Relaxed structures: amorphous Si75La11Ba8K6 oxide

A learned potential made each cell by melting and quenching, and DFT then relaxed it at 0 K.

A cell of the glass, with its volume free (Ba3K2La4O64Si27), relaxed in r2SCAN+rVV10:
100
Lattice="11.4579 0 0 0 11.4579 0 0 0 11.4579" pbc="T T T"
Si 3.459 7.328 0.066
O 0.72 9.05 0.294
O 1.564 2.095 0.826
Si 10.206 0.455 1.036
Ba 7.079 2.347 1.033
Si 0.204 2.959 1.026
O 7.012 6.456 1.129
O 7.221 9.439 1.198
O 3.516 8.12 1.478
O 8.67 0.144 1.608
O 10.422 2.025 1.577
Si 0.138 9.339 1.742
O 2.949 4.361 1.938
O 11.142 10.914 1.946
O 0.373 4.215 2.063
O 10.407 8.321 2.18
Si 7.793 10.413 2.353
O 1.539 6.656 2.483
La 3.147 1.943 2.714
Si 1.687 5.045 2.66
Si 6.987 6.287 2.73
Si 2.426 7.984 2.666
O 5.266 2.729 2.832
O 6.884 4.678 2.913
O 1.359 9.198 2.852
O 6.555 11.216 3.002
O 8.383 6.891 3.256
O 5.729 7.071 3.391
O 8.598 9.557 3.446
Si 9.426 8.127 3.477
O 3.991 0.038 3.728
Si 6.18 3.546 3.882
O 3.275 8.041 4.031
Si 5.426 11.005 4.193
K 10.594 1.391 4.261
O 7.371 2.426 4.253
O 1.709 4.949 4.281
Si 4.848 7.933 4.437
O 1.683 2.368 4.533
O 5.458 9.42 4.616
O 10.199 7.723 4.817
Si 1.066 3.73 5.168
O 10.919 3.891 5.207
O 5.406 3.97 5.222
O 5.982 0.441 5.456
O 7.615 4.996 5.479
Si 7.17 1.553 5.636
O 4.679 7.169 5.832
O 8.594 0.855 5.923
Ba 0.872 8.731 5.867
O 10.774 10.766 5.926
La 9.646 5.637 6.022
O 8.278 9.726 6.158
Si 6.637 4.264 6.542
Si 9.324 10.964 6.517
K 3.8 2.297 6.623
O 1.607 3.93 6.72
O 6.704 2.59 6.791
O 6.93 7.521 7.016
O 0.219 6.242 7.239
Si 5.465 6.811 7.183
O 5.567 5.228 7.4
Si 7.606 8.935 7.39
Si 0.836 4.855 7.831
O 7.874 4.464 7.869
O 6.546 9.98 8.046
O 2.113 8.475 8.139
O 9.275 11.113 8.164
O 10.985 3.982 8.42
O 4.667 7.518 8.4
O 8.824 8.556 8.398
O 4.06 10.157 8.662
Si 3.541 8.609 8.796
O 5.326 0.881 8.855
Si 5.534 10.76 9.016
O 3.911 3.074 9.137
O 1.754 5.183 9.1
Si 9.552 9.846 9.157
O 11.099 9.509 9.255
Si 7.586 4.138 9.407
Si 5.086 2.213 9.797
O 6.578 2.919 9.783
La 0.577 7.383 9.849
Si 10.429 4.337 9.93
O 8.951 3.672 10.18
O 6.953 5.416 10.18
O 10.376 5.906 10.167
Ba 1.332 11.131 10.3
O 3.364 8.511 10.42
O 6.749 8.01 10.507
O 8.66 9.92 10.532
O 6.055 10.514 10.545
La 2.794 4.102 10.885
O 10.535 0.408 10.967
O 11.442 3.592 10.995
Si 7.202 9.463 11.043
Si 6.39 6.564 11.121
O 4.769 6.381 11.256
O 4.737 2.016 11.367
O 2.208 6.363 11.368

A cell of the glass, with its volume free (Ba3K2La4O64Si27), relaxed in r2SCAN+rVV10:
100
Lattice="11.3808 0 0 0 11.3808 0 0 0 11.3808" pbc="T T T"
O 2.205 4.616 0.044
K 7.47 8.877 0.041
Si 3.04 5.969 0.242
O 9.819 7.125 0.165
O 7.083 0.297 0.279
O 4.642 5.802 0.372
O 0.815 8.193 0.397
O 1.151 2.342 0.477
Si 0.816 3.914 0.532
O 9.571 10.291 0.495
O 7.171 6.225 0.597
Si 0.742 0.88 1.07
O 8.238 3.224 1.194
Si 6.659 3.143 1.4
La 9.305 5.277 1.422
Si 5.852 5.994 1.483
O 2.514 6.687 1.608
O 2.919 9.27 1.629
Si 1.787 8.123 1.657
O 0.211 4.531 1.893
O 2.009 0.335 1.961
O 10.832 1 1.97
O 4.696 11.135 1.957
La 8.67 0.408 2.072
O 6.037 4.47 2.127
Si 3.17 10.703 2.322
O 6.383 1.907 2.417
O 5.552 7.04 2.676
O 7.87 9.392 2.76
Si 5.325 0.86 3.023
O 0.985 8.227 3.069
O 3.96 1.665 3.389
O 8.829 6.934 3.419
O 3.473 4.38 3.463
Si 8.72 8.552 3.831
O 8.874 4.377 3.938
O 3.33 10.412 3.97
O 6.098 0.046 4.149
O 8.98 1.637 4.147
O 10.209 9.204 4.063
Si 3.711 3.019 4.219
La 5.843 9.19 4.194
Ba 1.069 5.197 4.323
Si 0.367 8.935 4.378
Si 8.699 5.854 4.736
La 5.01 5.829 4.75
O 0.931 10.416 4.815
Si 8.928 3.016 4.89
O 2.976 7.129 4.896
O 2.362 2.753 5.14
O 5.146 3.106 5.071
O 7.994 8.753 5.255
O 7.253 5.872 5.384
Si 2.475 10.58 5.354
O 10 6.14 5.6
O 0.694 8.009 5.695
O 10.306 3.33 5.775
K 9.659 11.264 5.852
O 7.658 3.03 5.957
O 2.741 0.497 6.247
Si 2.315 7.828 6.155
O 5.391 7.962 6.17
Si 6.125 2.723 6.317
O 3.475 4.924 6.275
O 2.84 9.364 6.342
Si 2.249 1.997 6.577
O 5.857 1.21 6.809
O 0.716 1.964 7.052
Si 10.844 2.982 7.262
O 5.582 3.753 7.503
Ba 9.479 7.663 7.506
Si 3.953 4.156 7.559
O 2.301 7.13 7.628
O 3.158 2.731 7.704
Si 5.783 8.399 7.677
O 5.714 10.064 7.697
O 9.67 2.109 7.912
O 7.906 0.13 8.015
Si 6.25 0.165 7.992
O 11.345 4.247 8.146
O 7.129 7.842 8.347
O 4.618 7.783 8.692
O 3.87 5.214 8.805
Si 3.353 6.798 8.823
Si 8.901 1.105 8.898
O 9.169 5.373 9.103
O 5.719 0.782 9.402
Si 10.7 5.103 9.414
O 10.006 0.151 9.531
Ba 6.722 5.386 9.496
O 0.076 6.577 9.578
O 7.962 2.016 9.837
O 10.786 9.091 9.861
O 2.787 6.937 10.329
Si 6.632 1.396 10.626
Si 11.048 7.71 10.733
Si 10.581 10.529 10.692
O 10.994 4.27 10.801
O 0.596 11.211 11.192
O 5.959 2.749 11.325

A cell of the glass, with its volume free (Ba3K2La4O64Si27), relaxed in r2SCAN+rVV10:
100
Lattice="11.4239 0 0 0 11.4239 0 0 0 11.4239" pbc="T T T"
O 10.504 1.474 0.058
O 10.168 7.828 0.184
O 7.665 7.258 0.389
O 10.682 10.407 0.422
O 1.291 6.163 0.58
Si 11.334 8.88 0.606
Si 6.654 5.991 0.682
O 8.372 0.071 0.998
O 0.375 3.623 1.048
Si 9.953 0.312 1.071
O 4.683 8.585 1.209
O 7.492 4.735 1.279
La 6.902 1.943 1.534
O 5.253 0.23 1.647
Si 1.084 4.995 1.63
O 3.138 1.786 1.841
O 5.585 6.31 1.851
O 2.586 4.45 2.008
O 0.257 8.772 2.175
O 8.907 2.877 2.255
Si 3.902 0.433 2.502
O 10.61 0.61 2.5
Si 5.057 7.718 2.492
K 8.589 8.881 2.505
O 2.831 10.673 2.548
Si 3.3 3.193 2.672
O 4.946 3.459 2.656
Si 8.309 4.28 2.682
O 0.26 5.465 2.934
O 9.149 5.486 3.29
O 6.276 8.263 3.436
O 3.809 7.475 3.516
O 7.146 3.954 3.797
Si 0.04 8.73 3.782
Si 10.311 0.261 4.043
Si 10.556 5.943 3.987
O 10.327 7.586 3.97
O 4.245 0.772 4.081
Si 5.576 3.98 4.119
O 2.938 3.002 4.216
O 10.708 10.117 4.193
O 8.73 0.392 4.391
O 5.055 5.454 4.487
Si 3.71 6.335 4.71
O 1.326 8.481 4.673
O 2.317 5.648 4.821
La 2.873 10.171 4.93
O 11.16 1.24 4.98
Si 6.297 8.783 4.999
O 7.72 9.55 5.038
Si 3.787 1.93 5.235
O 5.162 2.944 5.267
O 4.991 9.59 5.366
O 10.801 5.62 5.521
O 2.239 1.277 5.686
Si 8.116 11.012 5.693
O 6.733 0.299 6.102
O 6.483 7.564 6.101
Si 0.748 1.07 6.23
O 3.915 7.028 6.228
O 0.769 10.881 6.552
O 4.322 1.206 6.672
La 1.252 6.298 6.704
K 9.268 7.951 6.879
O 9.124 10.776 6.88
Si 5.269 7.214 7.139
Si 5.728 0.753 7.269
O 0.196 1.97 7.467
O 2.86 9.918 7.608
O 0.622 8.441 7.703
O 1.4 4.339 7.832
Si 1.172 9.931 7.86
O 5.701 5.928 8.014
O 6.566 1.832 8.132
O 4.993 8.408 8.193
Si 0.279 3.371 8.346
O 5.334 10.961 8.324
O 10.236 4.159 8.38
Si 4.2 9.786 8.531
O 0.739 10.797 9.128
O 7.733 3.946 9.184
Ba 9.654 11.246 9.177
O 5.129 3.715 9.323
Si 6.521 2.864 9.379
Si 4.993 5.335 9.379
Si 9.164 4.598 9.523
O 3.555 5.994 9.536
O 9.046 6.223 9.723
O 0.471 2.849 9.908
O 8.448 8.887 9.863
O 3.821 9.761 10.092
O 6.681 2 10.723
O 5.878 5.748 10.722
Si 8.853 7.571 10.661
O 9.698 3.959 10.919
Ba 1.989 0.001 11.212
Si 10.974 3.029 11.248
La 2.989 7.441 11.221
O 1.246 8.909 11.181
Ba 6.242 10.066 11.152

A cell of the glass, with its volume free (Ba3K2La4O64Si27), relaxed in r2SCAN+rVV10:
100
Lattice="11.3766 0 0 0 11.3766 0 0 0 11.3766" pbc="T T T"
Si 3.226 5.012 0.031
O 9.333 2.094 0.268
O 6.756 2.224 0.348
O 0.869 10.107 0.395
Si 0.799 3.711 0.615
O 2.404 3.796 0.771
O 0.419 2.24 1.156
K 6.979 4.944 1.279
O 4.113 5.633 1.305
O 5.012 0.499 1.486
Si 10.306 1.719 1.52
O 0.068 4.815 1.552
O 3.474 8.209 1.61
O 6.937 8.9 1.563
Si 6.343 1.388 1.708
O 10.623 0.172 1.892
Si 0.523 10.418 1.996
O 7.55 0.467 2.211
Si 3.357 6.743 2.259
K 2.866 1.754 2.373
La 5.096 9.767 2.455
La 8.794 9.902 2.497
O 6.023 2.682 2.708
O 1.821 6.383 2.691
O 11.126 9.205 2.73
O 1.812 10.829 2.809
O 9.856 2.444 2.895
Si 0.667 5.254 3.029
O 5.976 5.072 3.743
O 4.058 6.846 3.746
O 10.851 6.102 3.808
O 1.126 3.999 3.895
Si 5.487 3.516 3.989
O 3.918 3.412 4.212
O 6.354 7.661 4.383
Si 9.554 2.651 4.454
Si 5.393 6.37 4.529
Ba 1.642 8.747 4.473
O 3.989 10.062 4.538
O 9.136 4.21 4.615
O 8.288 9.397 4.729
O 5.957 0.471 4.762
O 8.381 1.623 4.875
Si 9.783 5.662 4.946
O 8.633 6.767 5.164
O 6.258 3.04 5.343
Si 7.658 8.076 5.308
Si 6.901 1.577 5.512
O 10.765 2.298 5.524
Si 4.652 11.139 5.502
La 2.347 3.374 5.798
O 2.284 5.761 5.943
O 5.266 5.989 6.09
O 3.74 0.869 6.231
O 10.543 5.557 6.387
O 5.366 10.309 6.743
O 7.045 8.197 6.841
O 6.975 1.255 7.105
Si 10.782 1.815 7.087
O 0.723 0.88 7.251
O 0.155 9.726 7.377
O 9.503 0.949 7.49
Si 2.183 6.135 7.476
O 4.22 4.076 7.594
Si 4.891 5.564 7.598
Si 6.391 9.444 7.654
Si 9.831 6.027 7.773
O 1.25 7.427 7.806
O 9.921 7.661 7.838
O 8.379 5.397 7.914
O 10.998 3.114 8.009
Si 8.063 0.568 8.099
O 3.664 6.559 8.092
O 7.719 10.357 8.072
O 1.642 4.77 8.218
Si 11.347 8.339 8.203
Si 0.809 10.98 8.264
La 4.249 0.396 8.547
O 6.053 5.488 8.687
O 2.27 10.543 8.727
O 2.825 2.291 8.835
Si 0.301 4.241 8.963
O 10.709 5.528 9.026
O 5.548 9.2 9.001
Si 4.113 3.227 9.065
O 5.357 2.231 9.192
Si 7.536 5.136 9.306
O 7.982 1.003 9.646
O 11.197 11.183 9.561
O 7.909 3.615 9.819
O 0.081 8.631 9.794
O 4.163 4.299 10.303
Ba 2.948 8.398 10.3
O 0.407 3.708 10.445
O 7.814 6.114 10.509
Ba 7.621 8.553 10.526
Si 7.987 2.248 10.69
Si 11.028 9.983 10.681
O 2.276 6.133 10.84
O 9.611 9.832 11.358

A cell of the glass, with its volume free (Ba3K2La4O64Si27), relaxed in r2SCAN+rVV10:
100
Lattice="11.432 0 0 0 11.432 0 0 0 11.432" pbc="T T T"
O 9.877 7.883 0.033
Si 8.549 8.77 0.019
O 8.096 3.698 0.239
O 10.552 2.486 0.303
Si 9.705 3.904 0.252
O 2.993 4.217 0.341
Si 9.933 1.018 0.728
O 10.921 11.235 0.653
La 6.565 2.218 1.262
O 8.461 9.578 1.448
O 9.967 4.727 1.647
La 0.128 8.701 1.605
O 6.233 11.057 1.629
O 1.769 7.117 1.798
Si 3.358 3.958 1.894
O 9.074 1.285 2.122
O 4.473 2.85 2.102
Si 7.252 10.111 2.427
K 3.39 11.398 2.366
O 3.757 5.418 2.58
O 2.086 3.489 2.816
Si 2.919 6.829 2.805
O 4.083 7.971 2.888
O 6.605 8.735 3.085
Si 10.27 4.597 3.198
O 1.224 10.115 3.161
O 11.078 3.215 3.516
O 6.799 3.299 3.465
O 11.21 5.889 3.545
Si 9.1 0.659 3.643
O 7.974 10.922 3.662
Si 5.226 8.492 3.881
O 10.541 0.073 3.982
Si 1.15 3.22 4.089
O 9.012 4.537 4.221
O 2.271 6.697 4.34
Si 0.214 10.367 4.352
Si 7.964 3.309 4.535
O 10.804 8.926 4.5
O 4.84 9.958 4.467
O 8.75 1.894 4.623
O 1.516 1.845 4.826
Si 0.868 6.015 4.753
Ba 4.891 4.466 4.896
O 1.226 4.464 5.193
O 5.276 7.455 5.17
O 0.898 10.912 5.735
O 0.061 6.789 5.922
Si 10.452 8.101 5.875
O 3.809 0.217 6.022
O 7.29 3.59 6.014
O 8.934 7.435 5.972
Si 4.963 10.563 5.962
Si 1.062 1.023 6.166
O 6.372 11.306 6.282
O 4.084 2.858 6.432
O 8.947 0.118 6.58
O 11.103 1.672 6.703
Si 5.13 7.714 6.809
O 4.9 9.316 7.013
Si 3.66 1.487 7.053
O 10.658 9.053 7.102
Si 7.616 10.883 7.202
Si 9.78 1.194 7.448
O 2.053 1.385 7.388
O 6.541 7.149 7.41
Si 8.108 7.729 7.378
O 7.751 9.318 7.366
O 3.871 6.949 7.456
Si 7.616 3.475 7.622
O 8.971 2.552 7.745
Ba 10.773 5.079 8.083
O 8.038 4.878 8.209
O 4.47 1.028 8.405
O 6.397 2.828 8.433
O 1.324 6.99 8.569
O 8.97 7.274 8.646
O 7.487 0.062 8.743
Si 2.901 7.071 8.84
O 10.062 0.467 8.905
O 1.422 10.267 9.116
Si 5.195 2.183 9.322
La 11.104 8.722 9.278
O 4.006 3.275 9.569
O 3.381 8.473 9.58
O 3.391 5.823 9.739
Si 8.761 -0.001 9.789
K 1.522 1.238 10.241
O 8.869 9.887 10.231
La 7.622 5.774 10.339
Si 2.327 9.612 10.275
O 10.046 4.831 10.429
Si 4.039 4.597 10.545
Ba 5.511 10.209 10.482
O 5.692 1.488 10.664
O 5.546 4.856 11.012
O 8.605 0.886 11.114
O 7.174 8.043 11.079
O 1.234 8.746 11.118
O 3.194 10.62 11.165

A cell of the glass, with its volume free (Ba3K2La4O64Si27), relaxed in r2SCAN+rVV10:
100
Lattice="11.2886 0 0 0 11.2886 0 0 0 11.2886" pbc="T T T"
O 0.426 10.312 0.075
Si 5.152 7.951 0.284
O 3.071 0.01 0.368
Si 7.107 5.744 0.408
Si 9.717 1.086 0.655
O 5.9 4.724 0.683
Si 11.064 7.698 0.706
O 8.355 1.888 0.839
O 10.974 2.073 0.818
O 5.24 1.938 1.066
O 10.644 6.217 1.238
Si 11.245 10.305 1.644
O 8.015 6.233 1.7
O 9.822 11.096 1.715
O 5.007 7.873 1.9
Si 2.676 10.988 1.903
O 2.486 4.063 1.976
O 11.149 8.717 1.989
O 2.932 9.406 2.071
O 9.591 4.094 2.214
Si 9.437 5.675 2.264
O 2.703 6.697 2.29
O 1.116 11.194 2.318
Si 4.931 1.472 2.546
O 3.417 0.867 2.74
Si 3.56 8.028 2.685
O 5.936 0.302 3.118
Si 2.482 5.251 3.074
Ba 0.602 2.795 3.29
Ba 7.972 2.406 3.589
O 5.172 2.716 3.632
O 9.617 6.28 3.764
O 1.167 5.196 3.949
K 8.668 9.157 4.026
O 3.829 4.972 4.083
O 3.641 8.12 4.25
Si 4.28 3.558 4.731
O 7.139 5.852 4.73
O 10.993 9.909 4.673
Si 5.878 11.011 4.715
O 1.537 0.581 4.832
O 10.142 1.204 4.814
O 6.146 9.439 4.837
Si 8.692 5.854 5.041
K 0.812 7.531 5.089
O 4.312 0.084 5.172
Si 11.273 0.068 5.182
O 3.092 2.517 5.158
O 7.051 0.624 5.394
La 5.329 7.279 5.429
Si 2.982 0.913 5.535
O 9.173 4.416 5.747
O 5.083 3.9 6.099
O 9.088 7.03 6.123
O 3.469 6.653 6.634
O 11.271 0.275 6.883
O 7.322 3.018 6.888
La 8.744 0.89 7.046
O 2.625 0.623 7.115
O 8.396 9.989 7.081
O 5.144 1.535 7.318
Si 8.571 4.033 7.262
O 0.992 5.364 7.291
Si 5.714 3.076 7.364
O 1.028 2.615 7.583
Si 8.376 6.918 7.578
O 6.997 7.819 7.586
Si 1.179 1.009 7.717
Si 2.515 5.994 7.671
O 7.919 5.402 7.828
O 5.821 10.161 7.914
Si 7.256 9.405 8.018
O 9.485 3.228 8.287
Si 1.318 4.049 8.251
O 2.939 4.502 8.317
Si 5.607 0.422 8.424
O 9.441 7.366 8.693
O 5.588 3.636 8.847
O 2.19 7.025 8.889
O 7.024 0.951 8.981
O 10.585 9.697 9.099
O 0.984 0.516 9.245
O 4.431 0.304 9.546
O 7.919 9.318 9.533
Si 9.414 8.687 9.626
O 0.857 4.127 9.782
O 2.762 9.411 9.876
Si 11.146 10.926 9.991
Si 2.451 7.855 10.215
O 9.83 0.531 10.379
Si 3.849 10.451 10.527
La 6.677 2.717 10.726
O 8.127 4.903 10.736
La 10.23 3.954 10.923
O 3.798 7.23 10.925
Ba 3.498 4.341 11.047
O 6.474 7.16 11.096
O 9.797 8.22 11.121
O 5.073 9.507 11.075
O 1.151 7.602 11.161
